Relaxed surfaces of BaAlBO4 (C2/c)

Miller indices refer to the conventional cell with roughly a = 15.7 Å, b = 9.5 Å, c = 5.7 Å, beta = 100.5°. A slab's termination, or an adsorbate's site, needn't be the most stable one. Unless it was free, the lattice is the bulk crystal's, which may come from another functional.

A (110) slab (8 Al, 8 B, 8 Ba and 32 O atoms), relaxed in r2SCAN:
56
Lattice="5.832 0 0 1.4312 9.1135 0 0 0 31.2884" pbc="T T F"
Ba 5.828 0.249 8.14
O 3.03 0.524 8.299
B 4.412 8.424 8.909
O 5.577 7.715 9.191
O 3.186 7.848 9.229
O 1.506 5.48 9.435
O 5.787 2.266 9.475
Ba 2.942 2.995 9.584
O 4.302 5.301 9.887
Al 5.828 6.127 10.017
Al 2.896 6.313 10.068
B 5.817 2.38 10.83
O 1.206 2.485 11.478
O 4.639 2.385 11.557
O 6.07 6.465 11.75
O 2.613 6.656 11.781
B 1.415 6.568 12.472
Al 1.48 2.639 13.209
Al 4.389 2.589 13.304
O 2.94 3.552 13.54
Ba 4.339 5.987 13.659
O 1.398 6.557 13.84
O 1.728 1.029 13.91
O 5.858 3.327 13.912
O 4.109 1.015 14.03
B 2.896 0.403 14.312
O 4.297 8.33 14.985
Ba 1.453 8.759 15.391
Ba 1.409 4.717 15.897
O 4.397 5.146 16.304
B 4.367 3.96 16.976
O 3.155 3.348 17.258
O 1.406 1.036 17.377
O 5.536 3.334 17.378
O 1.465 6.92 17.448
Ba 4.356 7.49 17.629
O 4.323 0.811 17.748
Al 2.874 1.774 17.985
Al 5.784 1.724 18.079
B 1.448 6.909 18.816
O 6.081 6.821 19.507
O 2.624 7.011 19.539
O 2.624 1.978 19.732
O 6.057 1.878 19.81
B 1.446 1.984 20.458
Al 5.798 7.164 21.22
Al 2.866 7.35 21.272
O 4.393 8.176 21.401
Ba 4.321 1.368 21.704
O 1.476 2.097 21.813
O 1.357 7.997 21.853
O 5.508 5.629 22.06
O 3.117 5.762 22.097
B 4.282 5.053 22.38
O 4.233 3.839 22.99
Ba 1.435 4.114 23.148

A (11-2) slab (16 Al, 16 B, 16 Ba and 64 O atoms), relaxed in r2SCAN with the first 46 atoms held:
112
Lattice="9.2252 0 0 -1.065 16.5666 0 0 0 26.9795" pbc="T T F"
O 0.962 9.448 11.423
O -0.763 14.121 11.648
Ba 3.927 5.432 11.748
O 6.149 6.96 11.708
Ba 1.588 15.439 11.686
O 4.358 11.737 11.895
O 6.087 1.244 11.955
Al 1.931 2.678 12.08
Al 0.792 7.842 12.117
Al 5.963 11.037 12.052
Al 4.92 16.049 12.145
O 5.861 9.276 12.242
O 6.525 15.35 12.302
Ba 8.021 5.088 12.449
O 5.8 3.56 12.489
Ba 0.07 11.647 12.511
O 2.421 12.966 12.549
O 1.761 1.072 12.774
O 2.339 7.283 12.784
B 5.856 2.253 12.877
B 3.579 12.323 12.881
O 2.38 3.768 13.383
O -0.332 7.853 13.465
O 6.682 11.695 13.514
O 3.97 15.78 13.597
B 1.56 0.729 14.103
B 2.772 7.225 14.099
O 5.655 1.91 14.205
O 4.011 12.265 14.196
O 3.929 6.583 14.431
Ba 6.281 7.902 14.468
Ba 7.555 14.461 14.53
O 0.551 15.988 14.49
O -0.175 4.199 14.678
O 0.49 10.273 14.738
Al 1.431 3.499 14.834
Al 5.485 0.304 14.9
Al 0.387 8.512 14.928
Al 5.558 11.707 14.862
O 1.328 1.738 15.024
O 1.993 7.812 15.084
Ba 2.423 14.117 15.232
Ba 4.762 4.109 15.294
O 7.114 5.428 15.331
O 0.202 12.589 15.272
O 5.388 10.101 15.557
O 7.376 10.608 7.929
O 1.226 6.088 8.149
O 2.827 4.192 8.216
O 2.997 1.316 8.287
Ba 7.561 13.07 8.395
B 2.977 0.06 8.53
B 2.421 5.443 8.507
O 5.183 13.783 8.522
O 6.097 0.285 8.611
Ba 7.882 6.328 8.873
O 1.745 15.437 8.865
O 0.55 2.728 9.112
Al 2.275 2.771 9.073
O 1.698 8.996 9.201
Al 5.3 15.33 9.335
O 3.146 6.281 9.387
Al 1.679 7.301 9.428
Al 7.171 10.118 9.482
Ba 5.771 2.312 9.559
Ba 3.261 12.783 9.668
O 7.938 4.053 9.904
O 1.106 11.246 9.892
O 6.996 15.112 10.002
B -0.132 3.328 10.13
O 6.835 8.543 10.113
B 1.26 9.937 10.133
O 2.996 2.765 10.681
O 0.512 6.835 10.699
O 6.989 11.327 10.682
O 4.162 15.275 10.774
B 7.354 14.848 11.298
O 0.367 3.257 11.431
B 6.259 8.26 11.373
O 5.984 16.291 15.549
B 0.092 11.289 15.607
B 8.221 4.701 15.681
O 2.189 4.274 16.205
O 4.419 0.217 16.299
O 8.587 8.222 16.297
O 5.838 12.714 16.281
B 5.09 9.612 16.846
B 6.482 16.22 16.85
O -0.484 11.006 16.867
O 8.58 4.437 16.978
O 5.245 8.303 17.088
O 7.637 15.496 17.076
Ba 3.09 6.765 17.312
Ba 1.644 0.67 17.42
Al 8.405 9.431 17.497
Al 1.051 4.219 17.644
Al 4.671 12.247 17.552
O 3.205 13.268 17.593
O 4.652 10.553 17.779
Al 5.141 0.211 17.906
O 6.866 0.255 17.868
O 4.606 4.112 18.115
Ba 7.694 13.22 18.107
O 1.318 2.697 18.369
B 4.438 2.922 18.449
O 1.168 5.765 18.458
B 3.93 14.106 18.473
Ba 8.014 6.479 18.584
O 4.419 1.666 18.692
O 5.125 13.46 18.83
O 3.524 15.357 18.763
O 8.2 8.94 19.051

A (112) slab (16 Al, 16 B, 16 Ba and 64 O atoms), relaxed in r2SCAN with the first 42 atoms held:
112
Lattice="9.2252 0 0 -0.7445 17.5618 0 0 0 26.2826" pbc="T T F"
O 7.81 6.278 11.336
Ba 0.313 10.56 11.667
B -0.243 17.546 11.661
O 1.659 0.691 11.811
O 4.843 2.156 11.847
O 3.898 12.172 11.781
O 2.846 14.783 11.798
O 5.878 16.658 11.753
O -0.121 3.75 11.905
O 2.912 5.626 11.86
O 1.86 8.237 11.877
B 6.001 2.863 11.997
Ba 5.445 9.849 11.991
O 7.173 14.13 12.322
O 7.317 11.767 12.604
O -0.676 16.668 12.641
Ba 2.492 3.152 12.711
Al 2.809 7.109 12.829
Al 7.002 15.813 12.803
O 6.78 2.692 13.131
B 7.373 13.024 13.133
B 3.077 14.979 13.15
O 4.415 7.749 13.152
Al 8.386 3.332 13.453
Al 3.448 12.19 13.48
Ba 8.703 7.289 13.571
O 1.901 11.335 13.641
O 3.134 16.236 13.679
O 3.278 13.872 13.96
Ba 5.75 0.592 14.291
B 5.194 7.578 14.286
O 0.11 2.204 14.406
O 8.283 4.815 14.423
O 2.09 6.691 14.378
O 6.351 8.285 14.436
O 0.311 9.75 14.472
O 4.572 11.344 14.53
O 7.605 13.22 14.485
O 6.553 15.831 14.502
B 1.469 10.457 14.622
Ba 0.912 17.443 14.616
O 3.385 4.163 14.947
O 3.305 14.081 6.86
B 3.203 15.202 7.492
O 3.025 16.318 8.027
O 3.543 11.066 8.077
O 1.229 12.654 8.092
Al 2.976 12.721 8.05
Ba 7.694 9.677 8.36
B 4.15 10.228 8.982
O 0.674 8.205 9.117
Ba 5.076 2.695 9.16
Al 0.13 6.503 9.235
O 7.613 7.13 9.169
O 6.604 15.612 9.246
O 8.881 4.776 9.323
O 5.471 10.339 9.3
B 0.637 12.368 9.277
O 8.649 11.736 9.384
O 3.711 13.594 9.375
O 6.4 0.869 9.494
Ba 0.62 2.304 9.601
O 3.412 9.205 9.648
O 1.967 6.282 9.786
Ba 6.38 13.366 9.904
O 2.669 3.986 10.124
Al 2.131 8.143 10.089
Al 6.588 17.061 10.117
O 8.96 0.191 10.525
B 7.564 7.406 10.527
O 1.321 12.621 10.485
B 2.54 5.257 10.571
Ba 3.479 16.943 10.727
Al 7.998 4.623 10.852
Al 2.918 13.275 10.864
O 6.472 3.743 10.989
O 7.537 8.628 11.075
O 3.657 1.813 15.208
O 4.723 6.698 15.294
Al 3.197 5.817 15.431
Al 7.533 14.728 15.418
Ba 6.972 11.059 15.556
B 8.655 5.184 15.711
B 3.631 3.035 15.755
O 2.235 10.25 15.758
O -0.095 15.382 15.798
Al 9.064 2.298 16.193
O 8.526 6.454 16.159
Al 3.862 10.942 16.165
Ba 4.071 14.636 16.379
O 0.003 4.159 16.497
O 7.783 1.236 16.634
Ba 1.35 8.137 16.682
O 4.795 9.572 16.789
O 6.74 14.409 16.908
O 1.802 16.267 16.898
O 5.724 0.101 16.983
Al 1.84 3.938 17.048
O 2.313 5.665 16.96
O 3.847 12.391 17.036
B 0.589 15.634 17.006
O 3.582 3.311 17.114
Ba 6.119 7.746 17.122
O 1.296 2.236 17.166
B 7.045 0.213 17.301
Ba 3.501 0.764 17.923
O -0.003 15.349 18.191
Al 7.474 15.282 18.232
O 6.907 16.937 18.205
O 7.425 11.685 18.256
B 7.247 12.801 18.791
O 7.145 13.922 19.423

A (11-1) slab (12 Al, 12 B, 12 Ba and 48 O atoms), relaxed in r2SCAN with the first 33 atoms held:
84
Lattice="9.2252 0 0 3.6277 9.4479 0 0 0 30.281" pbc="T T F"
O 6.149 7.765 12.291
Al 10.017 8.729 12.422
O 3.055 3.375 12.623
Ba 3.927 6.317 12.779
O 9.609 4.12 13.106
O 11.565 8.391 13.224
Ba 8.021 6.195 13.551
O 8.893 9.137 13.707
Al 1.931 3.783 13.907
O 5.8 4.747 14.039
O 6.087 2.376 14.211
B 11.997 8.723 14.498
Ba 2.653 0.031 14.652
B 5.856 3.611 14.794
O 2.38 5.209 14.832
Al 5.985 0.749 14.911
O 1.761 2.453 15.044
O 3.929 8.207 15.004
O 7.59 0.126 15.267
O 9.051 6.002 15.942
O 5.655 3.675 16.165
O 7.114 7.368 16.205
Al 10.656 5.379 16.298
O 5.035 0.919 16.377
B 1.56 2.517 16.415
Ba 4.762 6.097 16.557
B 8.272 6.853 16.711
O 10.553 3.752 16.998
O 1.616 1.381 17.17
Al 5.485 2.345 17.302
O 11.375 6.439 17.502
Ba 12.248 9.381 17.658
O 8.704 7.184 17.985
Ba 4.871 3.114 7.638
O 3.082 1.507 7.651
O 3.31 4.906 8.248
Ba 10.431 3.537 8.545
O 5.368 0.941 9.118
O 9.501 5.765 9.081
Al 3.562 0.9 9.203
O 10.467 8.505 9.305
B 3.743 5.392 9.46
B 6.245 0.135 9.847
O 5 5.042 9.928
Ba 7.272 6.371 9.95
Al 10.489 6.868 9.99
O 3.23 2.355 10.125
O 6.662 8.957 10.211
O 2.906 6.191 10.251
O 9.858 2.929 11.061
O 6.434 0.516 11.176
Al 2.227 2.315 11.514
O 7.897 4.279 11.465
B 6.194 8.922 11.54
O 9.658 7.216 11.568
Ba 5.594 2.985 11.672
B 9.093 3.777 11.861
O 2.168 0.663 12.125
O 7.011 1.994 18.088
Ba 7.183 9.242 18.317
O 4.317 2.752 18.537
Al 10.273 6.938 18.805
O 4.992 7.883 18.862
O 5.15 5.514 19.135
B 7.406 2.34 19.395
Ba 1.612 3.032 19.485
B 4.771 6.762 19.604
O 10.489 8.462 19.625
O 8.601 1.811 19.822
Al 5.032 3.829 19.772
O 6.614 3.182 20.127
O 10.614 5.711 20.127
O 4.056 6.855 20.807
O 4.482 0.154 20.924
O 3.722 3.988 20.93
Al 3.034 5.511 21.228
Al 9.643 8.659 21.201
B 3.471 0.762 21.384
B 10.098 6.176 21.445
O 9.055 7.001 21.455
O 2.359 1.275 21.589
Ba 12.74 9.429 21.7
O 10.995 5.815 22.398
O 10.588 9.364 22.38
